Relaxed crystal structures

BiGa3Se2 (I4/mmm), relaxed in r2SCAN+rVV10:
{"group": "I4/mmm", "cell": {"a": 4.022, "c": 16.606}, "sites": [["Bi", "2a", 0, 0, 0], ["Ga", "2b", 0, 0, 0.5], ["Ga", "4e", 0, 0, 0.1743], ["Se", "4e", 0, 0, 0.3279]]}

BiIn3S2 (I4/mmm), relaxed in r2SCAN+rVV10:
{"group": "I4/mmm", "cell": {"a": 4.202, "c": 17.168}, "sites": [["Bi", "2a", 0, 0, 0], ["In", "2b", 0, 0, 0.5], ["In", "4e", 0, 0, 0.1757], ["S", "4e", 0, 0, 0.3262]]}

BiGa3Te2 (I4/mmm), relaxed in r2SCAN+rVV10:
{"group": "I4/mmm", "cell": {"a": 4.151, "c": 17.498}, "sites": [["Bi", "2a", 0, 0, 0], ["Ga", "2b", 0, 0, 0.5], ["Ga", "4e", 0, 0, 0.1678], ["Te", "4e", 0, 0, 0.3298]]}

BiIn3Se2 (I4/mmm), relaxed in r2SCAN+rVV10:
{"group": "I4/mmm", "cell": {"a": 4.27, "c": 17.613}, "sites": [["Bi", "2a", 0, 0, 0], ["In", "2b", 0, 0, 0.5], ["In", "4e", 0, 0, 0.1724], ["Se", "4e", 0, 0, 0.3281]]}

Tl3BiTe2 (I4/mmm), relaxed in r2SCAN+rVV10:
{"group": "I4/mmm", "cell": {"a": 4.508, "c": 18.763}, "sites": [["Bi", "2a", 0, 0, 0], ["Tl", "2b", 0, 0, 0.5], ["Tl", "4e", 0, 0, 0.1666], ["Te", "4e", 0, 0, 0.3292]]}
